Relaxed structures: P-6m2 MoP(10-11) on P63/mmc Co(0001)

3 cells of MoP(10-11) on 8 of Co(0001), with [1-10-1] along [5-4-10]; the film is strained by +1.8% and +0.9% in the plane and −0.5% along its normal. The learned potential PET-MAD placed the film on the substrate, for up to three pairs of terminations. DFT then relaxed up to 6 Å on each side of the interface, with the rest of the substrate held and the rest of the film rigid, and the same atoms of each slab alone.

The interface (48 Co, 18 Mo and 18 P atoms), relaxed in r2SCAN+rVV10:
84
Lattice="-1.2331 6.4075 0 -6.1656 -2.1358 0 0 0 35.84" pbc="T T F"
Co -6.166 -0.712 6.56
Co -3.699 -0.712 6.56
Co -4.933 1.424 6.56
Co -2.466 1.424 6.56
Co -6.166 3.56 6.56
Co -3.699 3.56 6.56
Co -1.233 3.56 6.56
Co -2.466 5.696 6.56
Co -4.933 -1.424 8.561
Co -6.166 0.712 8.561
Co -3.699 0.712 8.561
Co -1.233 0.712 8.561
Co -4.932 2.848 8.561
Co -2.466 2.848 8.561
Co -3.699 4.984 8.561
Co -1.233 4.984 8.561
Co -6.166 -0.712 10.562
Co -3.699 -0.712 10.562
Co -4.933 1.424 10.562
Co -2.466 1.424 10.562
Co -6.166 3.56 10.562
Co -3.699 3.56 10.562
Co -1.233 3.56 10.562
Co -2.466 5.696 10.562
Co -4.944 -1.417 12.537
Co -6.173 0.711 12.529
Co -3.7 0.722 12.529
Co -1.236 0.719 12.529
Co -2.463 2.846 12.505
Co -4.952 2.855 12.515
Co -3.715 4.997 12.515
Co -1.242 4.979 12.529
Co -3.715 3.569 14.468
Co -3.764 -0.694 14.595
Co -4.99 1.431 14.559
Co -2.504 1.442 14.599
Co -6.214 3.607 14.595
Co -1.268 3.583 14.598
Co -2.501 5.741 14.558
Co -6.223 -0.679 14.655
Co -4.926 2.893 16.416
Co -3.736 4.954 16.415
Co -3.768 0.739 16.54
Co -2.538 2.889 16.52
Co -1.292 5.028 16.539
Co -1.342 0.707 16.612
Co -6.217 0.807 16.612
Co -4.983 -1.395 16.663
P -3.57 3.483 18.602
Mo -3.091 -0.591 18.66
P -0.669 -0.104 18.699
P -5.179 0.627 18.699
Mo -1.431 2.247 18.69
Mo -5.968 2.969 18.66
Mo -5.496 -1.102 20.595
Mo -3.855 1.75 20.607
Mo -2.212 4.595 20.607
P -3.114 -0.582 21.021
P -1.48 2.275 21.036
P -5.988 2.983 21.021
Mo -1.776 0.543 22.729
Mo -6.294 1.262 22.729
Mo -4.65 4.105 22.726
P -5.542 -1.076 23.04
P -3.897 1.771 23.045
P -2.252 4.62 23.045
Mo -4.207 0.053 24.79
Mo -2.563 2.9 24.79
Mo -7.085 3.612 24.79
P -1.806 0.565 25.152
P -6.327 1.277 25.152
P -4.683 4.125 25.152
Mo -0.458 1.686 26.866
Mo -4.98 2.398 26.866
Mo -3.335 5.246 26.866
P -4.201 0.052 27.232
P -2.557 2.9 27.232
P -7.078 3.612 27.232
Mo -2.829 1.162 28.847
Mo -1.185 4.01 28.847
Mo -5.706 4.722 28.847
P -0.452 1.687 29.347
P -4.973 2.399 29.347
P -3.329 5.247 29.347

The strained slab of P-6m2 MoP(10-11) alone (18 Mo and 18 P atoms), relaxed in r2SCAN+rVV10:
36
Lattice="-1.2331 6.4075 0 -6.1656 -2.1358 0 0 0 24" pbc="T T F"
Mo -3.182 -0.539 6.67
P -0.807 -0.012 6.703
P -5.329 0.7 6.703
Mo -1.538 2.309 6.67
Mo -6.059 3.021 6.67
P -3.685 3.548 6.703
Mo -5.555 -1.068 8.601
Mo -3.911 1.78 8.601
Mo -2.267 4.628 8.601
P -3.159 -0.553 8.966
P -1.515 2.295 8.966
P -6.036 3.007 8.966
Mo -1.804 0.563 10.682
Mo -6.326 1.276 10.682
Mo -4.681 4.123 10.682
P -5.567 -1.061 11.02
P -3.923 1.787 11.02
P -2.279 4.635 11.02
Mo -4.23 0.065 12.755
Mo -2.586 2.913 12.755
Mo -7.107 3.625 12.755
P -1.828 0.578 13.117
P -6.35 1.29 13.117
P -4.705 4.138 13.117
Mo -0.481 1.699 14.831
Mo -5.002 2.411 14.831
Mo -3.358 5.259 14.831
P -4.223 0.065 15.197
P -2.579 2.913 15.197
P -7.101 3.625 15.197
Mo -2.852 1.175 16.812
Mo -1.207 4.023 16.812
Mo -5.729 4.735 16.812
P -0.475 1.7 17.312
P -4.996 2.412 17.312
P -3.352 5.259 17.312
